Relaxed structures: Pnma LaBO3(101) on Fm-3m KCl(100)

2 cells of LaBO3(101) on 5 of KCl(100), with [010] along [01-3]; the film is strained by −2.1% and −3.4% in the plane and +2.8% along its normal. The learned potential PET-MAD placed the film on the substrate, for up to three pairs of terminations. DFT then relaxed up to 6 Å on each side of the interface, with the rest of the substrate held and the rest of the film rigid, and the same atoms of each slab alone.

The interface (32 B, 30 Cl, 30 K, 32 La and 96 O atoms), relaxed in r2SCAN+rVV10:
220
Lattice="4.4126 8.8252 0 -8.8252 4.4126 0 0 0 50.4" pbc="T T F"
Cl -0.002 0.002 7.063
K -2.207 2.208 7.088
Cl -4.415 4.414 7.063
Cl -0.002 4.414 7.063
K -6.62 6.621 7.088
K -2.207 6.621 7.088
K 2.205 6.621 7.088
Cl -4.415 8.827 7.063
Cl -0.002 8.827 7.063
K -2.207 11.033 7.088
Cl -2.204 2.209 10.181
K -8.818 4.418 10.18
K -4.405 4.418 10.18
K 0.007 4.418 10.18
Cl -6.617 6.622 10.181
Cl -2.204 6.622 10.181
Cl 2.209 6.622 10.181
K -4.405 8.83 10.18
K 0.007 8.83 10.18
Cl -2.204 11.035 10.181
Cl 0 0 13.305
K -2.206 2.206 13.305
Cl -4.413 4.413 13.305
Cl 0 4.413 13.305
K -6.619 6.619 13.305
K -2.206 6.619 13.305
K 2.206 6.619 13.305
Cl -4.413 8.825 13.305
Cl 0 8.825 13.305
K -2.206 11.031 13.305
K 0 0 16.425
Cl -2.206 2.206 16.425
K -4.413 4.413 16.425
K 0 4.413 16.425
Cl -6.619 6.619 16.425
Cl -2.206 6.619 16.425
Cl 2.206 6.619 16.425
K -4.413 8.825 16.425
K 0 8.825 16.425
Cl -2.206 11.031 16.425
Cl -0.159 4.445 19.433
K -1.96 11.006 19.399
Cl -4.213 13.111 19.415
K -6.733 6.845 19.525
K -2.188 6.617 19.57
K 2.179 6.582 19.638
Cl 0.008 8.759 19.585
Cl -4.276 8.887 19.613
K -2.123 2.057 19.688
Cl -4.491 4.565 19.788
K -7.883 3.95 22.274
Cl 1.166 2.782 22.497
Cl 2.702 9.605 22.525
Cl 2.403 6.129 22.647
K -3.597 9.392 22.583
K -5.109 5.498 22.747
Cl -0.774 11.153 22.996
Cl -2.443 6.673 23.252
K -1.737 3.605 23.399
K 0.272 8.139 23.422
O -3.689 11.342 24.609
O -6.902 4.774 24.675
O -5.747 6.849 24.948
O -4.619 9.165 24.939
La 1.721 4.555 25.105
B -6.815 6.04 25.175
La 3.807 9.023 25.246
B -4.61 10.507 25.167
O -1.992 2.217 25.645
O -0.719 4.475 25.619
O 0.316 6.584 25.617
O 1.41 8.93 25.694
O 0.957 2.121 25.922
La -1.593 11.702 25.893
B -0.719 5.787 25.971
O 3.219 6.627 25.958
La -3.709 7.275 26.047
B 1.374 10.254 26.004
O -4.287 4.785 26.484
O -2.073 9.216 26.5
O 0.388 10.737 26.834
O -1.685 6.256 26.854
La -2.245 3.797 27.506
B -5.163 5.215 27.454
La -0.044 8.183 27.515
B -2.946 9.659 27.468
O 1.886 4.472 27.565
O 4.079 8.898 27.625
O -6.205 4.427 27.842
O -2.943 10.968 27.845
O -5.093 6.486 27.945
O -3.92 8.841 27.956
B 0.857 4.987 28.314
La -7.654 6.496 28.398
B 3.043 9.414 28.363
La -5.459 10.895 28.406
O -1.333 1.881 28.781
O -0.141 4.177 28.77
O 0.897 6.274 28.76
O 2.046 8.599 28.805
O -3.846 3.264 29.567
O -2.794 5.362 29.596
O -1.622 7.668 29.59
O -0.605 9.784 29.575
B -3.792 4.543 30.031
La -4.108 7.464 29.999
B -1.586 8.956 30.032
La -1.909 11.885 29.959
O -7.832 5.125 30.447
O -5.626 9.537 30.447
O -6.607 7.408 30.471
O -4.401 11.821 30.471
O -4.809 5.035 30.808
La -0.697 5.755 30.784
O -2.603 9.447 30.808
La 1.51 10.168 30.784
B -6.624 8.713 30.866
B -4.418 13.126 30.866
O -1.294 3.326 31.451
O 0.913 7.739 31.451
O 1.287 4.734 31.79
O 3.493 9.147 31.79
B -2.208 3.758 32.376
O -4.022 7.442 32.432
B -0.002 8.171 32.376
O -1.816 11.855 32.432
La 0.69 2.301 32.458
La 2.897 6.714 32.458
O -3.203 2.931 32.796
O -2.227 5.063 32.77
O -0.997 7.343 32.796
O -0.021 9.476 32.77
B -5.04 7.92 33.206
B -2.834 12.333 33.206
La -4.71 5 33.275
La -2.504 9.413 33.275
O -7.234 4.791 33.659
O -6.02 7.088 33.665
O -5.027 9.204 33.659
O -3.813 11.501 33.665
O 0.116 3.919 34.449
O 2.323 8.331 34.449
O -0.873 1.803 34.468
O 1.334 6.215 34.468
La -1.191 6.006 34.846
La 1.015 10.418 34.846
B -0.861 3.089 34.914
B 1.345 7.501 34.914
O -4.902 3.66 35.326
O -3.677 5.943 35.349
O -2.696 8.072 35.326
O -1.471 10.356 35.349
O -1.879 3.57 35.687
B -3.694 7.248 35.745
O 0.327 7.982 35.687
La -6.592 8.703 35.663
B -1.488 11.661 35.745
La -4.385 13.116 35.663
O -7.189 6.274 36.329
O -4.983 10.686 36.329
O -4.608 7.682 36.669
O -2.402 12.095 36.669
B 0.722 2.293 37.254
La -5.205 5.249 37.337
O -1.092 5.977 37.311
B 2.928 6.706 37.254
La -2.998 9.661 37.337
O 1.114 10.39 37.311
O 0.703 3.598 37.648
O 2.909 8.011 37.648
O -0.273 1.466 37.675
O 1.933 5.878 37.675
La -1.802 3.538 38.143
B -2.11 6.455 38.085
La 0.405 7.95 38.143
B 0.096 10.868 38.085
O -3.096 5.627 38.536
O -0.89 10.04 38.536
O -4.274 3.324 38.551
O -2.068 7.737 38.551
O -5.748 6.822 39.311
O -3.542 11.235 39.311
O -6.774 4.715 39.355
O -4.568 9.127 39.355
La 1.755 4.515 39.691
La 3.961 8.927 39.691
B -6.737 6.007 39.761
B -4.53 10.42 39.761
O -1.945 2.161 40.224
O -0.778 4.471 40.232
O 0.261 6.573 40.224
O 1.428 8.884 40.232
O 1.029 2.121 40.477
O 3.235 6.534 40.477
B -0.752 5.768 40.656
La -3.67 7.229 40.67
B 1.455 10.18 40.656
La -1.463 11.641 40.67
O -4.171 4.724 41.377
O -1.964 9.137 41.377
O -1.628 6.205 41.612
O 0.578 10.618 41.612
La -2.153 3.708 42.15
O 1.86 4.467 42.147
B -5.207 5.235 42.148
La 0.053 8.12 42.15
O 4.066 8.88 42.147
B -3.001 9.647 42.148
O -5.274 6.572 42.377
O -3.068 10.985 42.377
O -6.254 4.445 42.487
O -4.048 8.858 42.487
La -7.657 6.45 42.803
La -5.45 10.862 42.803
B 0.834 4.97 42.957
B 3.04 9.383 42.957
O -1.28 1.852 43.337
O -0.135 4.105 43.336
O 0.926 6.265 43.337
O 2.071 8.518 43.336

The strained slab of Pnma LaBO3(101) alone (32 B, 32 La and 96 O atoms), relaxed in r2SCAN+rVV10:
160
Lattice="4.4126 8.8252 0 -8.8252 4.4126 0 0 0 32" pbc="T T F"
O -6.847 4.75 6.725
O -5.783 6.908 6.727
O -4.641 9.163 6.727
O -3.577 11.321 6.728
B -6.756 6.046 7.099
B -4.55 10.459 7.1
La 1.734 4.564 7.24
La 3.94 8.977 7.24
O -1.863 2.15 7.57
O -0.659 4.447 7.646
O 0.343 6.563 7.569
O 1.546 8.861 7.645
O 1.034 2.143 7.89
B -0.711 5.78 7.902
O 3.24 6.556 7.891
La -3.77 7.31 7.923
B 1.496 10.192 7.902
La -1.563 11.722 7.923
O -4.293 4.811 8.458
O -2.087 9.224 8.458
O -1.744 6.292 8.673
O 0.462 10.705 8.673
La -2.242 3.784 9.38
B -5.171 5.25 9.415
La -0.036 8.197 9.379
B -2.965 9.663 9.415
O 1.885 4.479 9.582
O 4.091 8.892 9.582
O -6.185 4.444 9.844
O -5.141 6.548 9.837
O -3.979 8.857 9.844
O -2.935 10.96 9.837
B 0.828 5.006 10.298
B 3.034 9.419 10.298
La -7.672 6.501 10.365
La -5.466 10.914 10.366
O -1.342 1.888 10.703
O -0.168 4.193 10.736
O 0.864 6.301 10.702
O 2.038 8.606 10.735
O -3.859 3.269 11.508
O -2.823 5.378 11.51
O -1.653 7.681 11.507
O -0.617 9.791 11.51
La -4.12 7.475 11.928
La -1.914 11.887 11.928
B -3.811 4.553 11.958
B -1.604 8.966 11.958
O -7.851 5.136 12.386
O -6.625 7.419 12.409
O -5.644 9.548 12.386
O -4.419 11.832 12.409
O -4.827 5.045 12.747
La -0.715 5.766 12.723
O -2.621 9.458 12.747
La 1.492 10.179 12.723
B -6.642 8.724 12.805
B -4.436 13.136 12.805
O -1.312 3.337 13.389
O 0.894 7.75 13.389
O 1.269 4.745 13.729
O 3.475 9.158 13.729
B -2.226 3.769 14.314
B -0.02 8.182 14.314
La 0.672 2.312 14.397
La 2.878 6.725 14.397
O -4.04 7.453 14.371
O -1.834 11.866 14.371
O -3.221 2.942 14.735
O -2.245 5.074 14.708
O -1.015 7.354 14.735
O -0.039 9.487 14.708
B -5.059 7.931 15.145
B -2.852 12.344 15.145
La -4.728 5.011 15.213
La -2.522 9.424 15.213
O -7.252 4.802 15.598
O -6.038 7.099 15.604
O -5.045 9.215 15.598
O -3.831 11.512 15.604
O -0.891 1.814 16.407
O 0.098 3.93 16.388
O 1.315 6.226 16.407
O 2.304 8.342 16.388
La -1.209 6.017 16.784
La 0.997 10.429 16.784
B -0.879 3.1 16.853
B 1.327 7.512 16.853
O -4.92 3.671 17.265
O -3.695 5.954 17.288
O -2.714 8.083 17.265
O -1.489 10.367 17.288
O -1.897 3.58 17.626
O 0.309 7.993 17.626
La -6.61 8.714 17.602
La -4.404 13.127 17.602
B -3.712 7.259 17.684
B -1.506 11.671 17.684
O -7.207 6.285 18.268
O -5.001 10.697 18.268
O -4.626 7.693 18.608
O -2.42 12.105 18.608
B 0.704 2.304 19.193
O -1.11 5.988 19.25
B 2.91 6.717 19.193
O 1.096 10.401 19.25
La -5.223 5.26 19.276
La -3.017 9.672 19.276
O -0.291 1.476 19.614
O 0.685 3.609 19.587
O 1.915 5.889 19.614
O 2.891 8.022 19.587
B -2.128 6.466 20.024
B 0.078 10.879 20.024
La -1.82 3.548 20.082
La 0.387 7.961 20.082
O -4.292 3.335 20.49
O -3.114 5.638 20.475
O -2.086 7.748 20.49
O -0.908 10.051 20.475
O -6.792 4.726 21.293
O -5.766 6.833 21.25
O -4.586 9.138 21.293
O -3.56 11.246 21.25
La 1.737 4.526 21.629
La 3.943 8.938 21.629
B -6.755 6.018 21.7
B -4.548 10.431 21.7
O -1.963 2.172 22.163
O -0.796 4.482 22.171
O 0.243 6.584 22.163
O 1.41 8.895 22.171
O 1.011 2.132 22.416
O 3.217 6.545 22.416
B -0.77 5.779 22.594
La -3.688 7.24 22.609
B 1.437 10.191 22.594
La -1.481 11.652 22.609
O -4.189 4.735 23.316
O -1.982 9.148 23.316
O -1.646 6.216 23.55
O 0.56 10.629 23.55
La -2.171 3.719 24.088
O 1.842 4.478 24.086
B -5.225 5.246 24.086
La 0.035 8.131 24.088
O 4.048 8.891 24.086
B -3.019 9.658 24.086
O -5.292 6.583 24.316
O -3.086 10.995 24.316
O -6.272 4.456 24.426
O -4.066 8.869 24.426
La -7.675 6.461 24.741
La -5.468 10.873 24.741
B 0.816 4.981 24.896
B 3.022 9.394 24.896
O -1.298 1.863 25.276
O -0.153 4.116 25.275
O 0.908 6.276 25.276
O 2.053 8.529 25.275
